Relaxed structures from a DFT study of these cases:
- Mo(C6H6)2 adsorbed on amorphous HfO2 with 6.7 OH per nm²
- the reaction O-H* + Mo(C6H6)2 → O-Mo(C6H6)(C6H6·H)* on amorphous HfO2 with 6.7 OH per nm²
- the reaction Mo(C6H6)2 → Mo(C6H6)* + C6H6 on amorphous HfO2 with 6.7 OH per nm²

They can include metastable forms and reference structures, such as a clean host or a free molecule. Learned potentials proposed many of the starting structures, and made any amorphous part.

A slab (C12H26Hf28MoO63), relaxed in r2SCAN+rVV10 with the first 49 atoms held:
130
Lattice="11.0452 0 0 -0.3012 10.8186 0 0 0 32.5" pbc="T T F"
H 3.936 6.808 6
O 4.146 7.474 6.655
H 0.503 1.544 7.021
H 2.618 3.776 7.006
O 1.034 0.885 7.479
O 1.971 3.436 7.627
H 6.892 8.544 7.691
O 1.544 9.102 7.87
O 9.528 8.735 8.066
Hf 3.057 7.979 8.209
H 4.377 10.627 8.22
O 2.018 6.307 8.3
O 4.565 9.685 8.312
O 6.901 8.256 8.61
Hf -0.088 9.996 8.558
O 10.165 4.413 8.75
Hf 2.333 1.742 8.914
O 4.261 1.958 8.916
Hf 1.026 4.792 8.981
H 6.879 6.044 8.958
O 9.872 0.572 9.287
O 6.962 5.309 9.578
O 7.57 2.533 9.751
Hf 8.725 8.243 9.782
O 1.72 0.124 9.932
Hf 5.617 9.168 10.042
O 1.548 3.061 10.13
Hf 8.717 4.309 10.109
O 3.958 7.954 10.117
Hf 5.618 2.347 10.356
O 9.403 6.454 10.39
O 10.53 9.066 10.431
O 5.564 0.263 10.567
Hf 8.797 1.012 10.78
O 7.66 9.826 10.836
O 0.983 5.385 10.872
O 5.046 4.194 10.951
O 6.887 7.56 10.973
O 9.74 2.813 11.216
Hf 6.206 5.764 11.69
O 1.466 8.172 11.661
Hf 0.732 10.249 11.7
Hf -0.152 6.857 11.828
Hf 0.517 3.438 11.92
O 7.726 4.499 11.956
O 4.279 2.08 12.061
O 6.846 1.814 12.203
Hf 3.387 7.977 12.179
O 5.192 9.052 12.168
O 9.957 0.166 12.264
O 0.981 1.48 12.341
O 4.175 6.115 12.331
O 2.794 10.18 12.547
Hf 5.152 0.299 12.633
O 10.298 5.038 12.6
Hf 7.389 8.703 12.739
Hf 4.027 4 12.776
O 9.41 8.092 12.793
O 2.085 3.883 13.155
O 6.742 6.89 13.461
O 6.695 10.463 13.482
Hf 7.486 3.131 13.606
O 5.782 4.255 13.599
O 0.451 9.906 13.728
O 0.392 6.869 13.923
Hf 10.796 1.068 13.995
O -0.063 3.159 14.24
O 3.019 8.109 14.24
O 8.866 1.732 14.26
O 4.446 0.114 14.533
Hf 10.229 5.154 14.587
O 8.284 4.705 14.805
Hf 10.164 8.597 14.756
O 7.944 8.769 14.833
Hf 2.248 10.081 14.76
H 5.777 4.898 14.889
O 3.196 5.2 15.017
Hf 7.915 0.135 15.134
O 1.577 1.225 15.075
O 6.57 1.874 15.094
O 3.903 2.839 15.233
Hf 1.88 3.337 15.159
Hf 7.419 6.708 15.363
Hf 1.943 6.793 15.371
O 9.631 10.523 15.397
O 9.458 6.844 15.629
O 0.745 5.054 15.84
O 5.871 5.337 15.81
O 0.997 8.624 15.86
Hf 4.923 1.328 16.065
O 3.108 10.684 16.712
O 6.249 10.701 16.704
Hf 4.233 4.679 16.844
O 6.586 7.681 16.922
H 6.144 9.764 16.961
O 2.966 6.479 17.186
O 2.359 3.612 17.257
H 2.474 10.796 17.426
H 1.665 4.22 17.543
H 5.999 7.144 17.477
O 4.981 2.756 17.603
H 7.363 5.222 17.729
H 3.239 7.046 17.91
H 8.995 5.137 18.388
H 5.365 2.889 18.479
O 5.052 5.377 18.469
H 7.459 2.931 18.627
C 7.925 5.106 18.661
H 7.438 7.208 19.175
C 7.523 3.8 19.273
H 2.58 5.315 19.522
C 7.547 6.215 19.595
H 3.217 2.959 19.888
Mo 5.477 4.932 20.401
C 3.162 5.064 20.402
C 7.467 3.621 20.636
C 3.576 3.725 20.561
C 7.505 6.052 20.957
H 3.45 7.151 20.958
H 7.343 2.627 21.051
C 3.718 6.122 21.151
C 7.449 4.738 21.519
H 7.412 6.909 21.613
C 4.444 3.402 21.658
H 4.712 2.373 21.855
C 4.57 5.783 22.256
C 4.781 4.423 22.578
H 7.489 4.595 22.587
H 4.96 6.561 22.898
H 5.435 4.178 23.407

A slab (C6H20Hf28MoO63), relaxed in r2SCAN+rVV10 with the first 49 atoms held:
118
Lattice="11.0452 0 0 -0.3012 10.8186 0 0 0 32.5" pbc="T T F"
H 3.936 6.808 6
O 4.146 7.474 6.655
H 0.503 1.544 7.021
H 2.618 3.776 7.006
O 1.034 0.885 7.479
O 1.971 3.436 7.627
H 6.892 8.544 7.691
O 1.544 9.102 7.87
O 9.528 8.735 8.066
Hf 3.057 7.979 8.209
H 4.377 10.627 8.22
O 2.018 6.307 8.3
O 4.565 9.685 8.312
O 6.901 8.256 8.61
Hf -0.088 9.996 8.558
O 10.165 4.413 8.75
Hf 2.333 1.742 8.914
O 4.261 1.958 8.916
Hf 1.026 4.792 8.981
H 6.879 6.044 8.958
O 9.872 0.572 9.287
O 6.962 5.309 9.578
O 7.57 2.533 9.751
Hf 8.725 8.243 9.782
O 1.72 0.124 9.932
Hf 5.617 9.168 10.042
O 1.548 3.061 10.13
Hf 8.717 4.309 10.109
O 3.958 7.954 10.117
Hf 5.618 2.347 10.356
O 9.403 6.454 10.39
O 10.53 9.066 10.431
O 5.564 0.263 10.567
Hf 8.797 1.012 10.78
O 7.66 9.826 10.836
O 0.983 5.385 10.872
O 5.046 4.194 10.951
O 6.887 7.56 10.973
O 9.74 2.813 11.216
Hf 6.206 5.764 11.69
O 1.466 8.172 11.661
Hf 0.732 10.249 11.7
Hf -0.152 6.857 11.828
Hf 0.517 3.438 11.92
O 7.726 4.499 11.956
O 4.279 2.08 12.061
O 6.846 1.814 12.203
Hf 3.387 7.977 12.179
O 5.192 9.052 12.168
O 9.965 0.165 12.258
O 0.985 1.479 12.339
O 4.167 6.112 12.325
Hf 5.164 0.302 12.635
O 10.29 5.034 12.584
O 2.801 10.176 12.558
Hf 4.016 4.007 12.748
O 9.403 8.104 12.784
Hf 7.37 8.667 12.769
O 2.084 3.857 13.167
O 6.744 6.864 13.488
O 6.685 10.445 13.507
Hf 7.482 3.129 13.614
O 5.758 4.223 13.6
O 0.457 9.911 13.727
O 0.409 6.865 13.886
Hf 10.784 1.062 13.985
O -0.08 3.149 14.226
O 3.037 8.114 14.249
O 8.851 1.717 14.253
O 4.423 0.198 14.529
Hf 10.211 5.147 14.564
Hf 10.151 8.608 14.731
O 8.277 4.691 14.81
Hf 2.255 10.1 14.754
H 5.799 4.853 14.876
O 7.952 8.762 14.873
O 3.193 5.193 14.992
O 1.568 1.227 15.075
O 6.566 1.874 15.112
Hf 7.909 0.127 15.152
Hf 1.842 3.325 15.164
Hf 1.905 6.813 15.344
O 3.879 2.865 15.351
O 9.631 10.527 15.393
Hf 7.431 6.704 15.477
O 9.488 6.84 15.541
O 0.738 5.053 15.814
O 5.868 5.269 15.815
O 0.992 8.614 15.848
Hf 4.94 1.33 16.111
H 4.982 7.563 16.295
O 5.893 7.792 16.525
Hf 4.177 4.657 16.737
O 3.133 10.662 16.707
O 6.23 10.707 16.718
H 6.052 9.77 16.939
O 3.051 6.524 17.087
O 2.352 3.609 17.26
H 2.552 10.666 17.473
O 5.123 2.859 17.614
H 9.393 8.288 17.56
H 1.674 4.16 17.668
H 9.477 5.781 17.683
H 3.149 6.931 17.951
H 5.945 3.012 18.09
Mo 6.733 6.91 18.321
C 8.819 7.759 18.31
C 8.882 6.333 18.4
O 4.949 5.587 18.47
H 7.927 9.565 19.143
H 5.208 5.023 19.203
C 8.009 8.487 19.216
C 8.175 5.626 19.416
H 8.249 4.546 19.486
C 7.342 7.778 20.256
C 7.438 6.367 20.373
H 6.652 8.314 20.899
H 6.857 5.852 21.131

A slab (C12H26Hf28MoO63), relaxed in r2SCAN+rVV10 with the first 49 atoms held:
130
Lattice="11.0452 0 0 -0.3012 10.8186 0 0 0 32.5" pbc="T T F"
H 3.936 6.808 6
O 4.147 7.473 6.655
H 0.503 1.544 7.021
H 2.618 3.776 7.005
O 1.034 0.885 7.479
O 1.971 3.436 7.627
H 6.892 8.544 7.691
O 1.544 9.102 7.869
O 9.528 8.735 8.066
Hf 3.057 7.979 8.209
H 4.377 10.627 8.22
O 2.018 6.307 8.3
O 4.565 9.685 8.312
O 6.901 8.257 8.61
Hf -0.088 9.996 8.559
O 10.165 4.413 8.75
Hf 2.333 1.742 8.914
O 4.261 1.958 8.916
Hf 1.026 4.792 8.981
H 6.879 6.044 8.958
O 9.872 0.572 9.287
O 6.962 5.309 9.578
O 7.571 2.533 9.751
Hf 8.725 8.243 9.782
O 1.72 0.124 9.932
Hf 5.617 9.168 10.042
O 1.548 3.061 10.13
Hf 8.717 4.309 10.109
O 3.958 7.954 10.117
Hf 5.618 2.347 10.356
O 9.403 6.454 10.389
O 10.53 9.066 10.431
O 5.564 0.263 10.567
Hf 8.797 1.012 10.78
O 7.66 9.826 10.836
O 0.983 5.385 10.872
O 5.046 4.194 10.951
O 6.887 7.56 10.973
O 9.74 2.813 11.216
Hf 6.206 5.764 11.69
O 1.466 8.172 11.661
Hf 0.733 10.249 11.7
Hf -0.152 6.857 11.828
Hf 0.517 3.438 11.92
O 7.726 4.499 11.956
O 4.279 2.079 12.061
O 6.846 1.814 12.203
Hf 3.387 7.977 12.179
O 5.192 9.052 12.168
O 9.97 0.183 12.262
O 1.005 1.497 12.361
O 4.181 6.134 12.355
Hf 5.158 0.304 12.641
O 10.282 5.046 12.597
O 2.783 10.188 12.567
Hf 7.386 8.696 12.745
Hf 4.035 3.945 12.811
O 9.412 8.109 12.803
O 2.062 4.073 13.15
O 6.773 6.888 13.461
O 6.71 10.468 13.474
Hf 7.457 3.164 13.592
O 5.795 4.343 13.608
O 0.442 9.916 13.735
O 0.395 6.869 13.926
Hf 10.773 1.072 13.999
O -0.056 3.161 14.195
O 8.845 1.763 14.301
O 2.998 8.099 14.256
O 4.479 0.046 14.548
Hf 10.248 5.153 14.583
O 3.836 2.759 14.693
O 8.289 4.725 14.834
Hf 10.15 8.62 14.751
Hf 2.252 10.083 14.759
O 7.917 8.759 14.862
O 6.496 1.895 14.986
H 5.655 5.064 14.973
Hf 7.861 0.176 15.14
O 1.53 1.229 15.101
Hf 1.879 3.338 15.091
O 3.225 5.207 15.258
Hf 7.473 6.675 15.364
Hf 1.904 6.81 15.393
O 9.586 10.532 15.393
O 9.503 6.851 15.626
O 0.761 5.013 15.831
Hf 4.786 1.519 15.925
O 5.789 5.531 15.863
O 0.983 8.637 15.87
O 3.387 0 16.701
O 6.478 0.098 16.723
O 2.7 3.291 17.068
Hf 4.189 4.958 17.051
H 5.934 10.062 17.101
O 6.987 7.504 17.176
O 5.237 3.093 17.286
O 2.837 6.644 17.287
H 2.715 0.171 17.367
H 6.138 3.17 17.644
H 7.652 8.06 17.587
H 9.093 4.931 17.747
H 8.305 2.562 17.901
H 2.207 3.046 17.855
H 2.916 7.271 18.008
H 6.069 6.549 18.119
O 5.3 5.988 18.417
C 8.422 4.634 18.545
C 7.98 3.286 18.643
H 2.051 4.69 18.932
C 8.035 5.538 19.498
H 8.406 6.556 19.459
H 3.286 2.517 19.613
C 7.223 2.87 19.715
H 6.977 1.818 19.816
C 2.716 4.646 19.788
C 3.35 3.417 20.215
Mo 4.884 4.988 20.191
H 2.43 6.737 20.261
C 7.155 5.167 20.549
C 2.818 5.788 20.619
C 6.795 3.778 20.729
H 7.067 5.841 21.4
C 3.953 3.358 21.496
H 6.609 3.382 21.719
H 4.443 2.441 21.803
C 3.613 5.77 21.797
C 4.137 4.527 22.262
H 3.758 6.676 22.371
H 4.732 4.497 23.166
